Relaxed surfaces of GaS (P-62c)

Miller indices refer to the conventional cell with roughly a = 9.5 Å, c = 16.1 Å. A slab's termination, or an adsorbate's site, needn't be the most stable one. Unless it was free, the lattice is the bulk crystal's, which may come from another functional.

A (0001) slab (28 Ga and 28 S atoms), relaxed in r2SCAN+rVV10:
56
Lattice="9.4622 0 0 -4.7311 8.1945 0 0 0 26.6095" pbc="T T F"
S 5.405 0.782 6.972
S -0.674 1.955 6.98
S 2.706 3.123 6.972
S 6.083 4.29 6.972
S 0 5.463 6.974
S 3.375 6.634 6.98
S -2.701 7.8 6.98
Ga 7.432 0.395 8.047
Ga 1.357 1.561 8.047
Ga 5.404 6.239 8.047
Ga 4.731 2.732 8.05
Ga -1.354 3.907 8.052
Ga 2.024 5.068 8.052
Ga -0.67 7.413 8.052
Ga 7.43 0.398 10.482
Ga 1.361 1.56 10.482
Ga 4.731 2.732 10.489
Ga -1.354 3.911 10.491
Ga 2.021 5.067 10.491
Ga 5.402 6.236 10.482
Ga -0.667 7.412 10.491
S -0.667 1.955 11.547
S 3.372 6.639 11.547
S -2.705 7.795 11.547
S 5.408 0.786 11.569
S 2.707 3.118 11.569
S 6.078 4.291 11.569
S 0 5.463 11.577
S 4.731 2.732 15.032
S 1.347 3.904 15.04
S -2.024 5.076 15.04
S 0.677 7.409 15.04
S 2.027 0.4 15.062
S 8.103 1.555 15.062
S 4.064 6.24 15.062
Ga 4.064 0.783 16.118
Ga 0.671 1.959 16.127
Ga 6.752 3.128 16.118
Ga 3.377 4.284 16.118
Ga 0 5.463 16.12
Ga -3.37 6.634 16.127
Ga 2.699 7.796 16.127
Ga 4.061 0.781 18.557
Ga 0.673 1.956 18.562
Ga 6.755 3.126 18.557
Ga 3.377 4.287 18.557
Ga 0 5.463 18.559
Ga -3.374 6.633 18.562
Ga 2.701 7.8 18.562
S 2.03 0.394 19.63
S 8.106 1.561 19.63
S 4.731 2.732 19.635
S 1.352 3.905 19.638
S -2.025 5.071 19.638
S 4.057 6.239 19.63
S 0.674 7.413 19.638
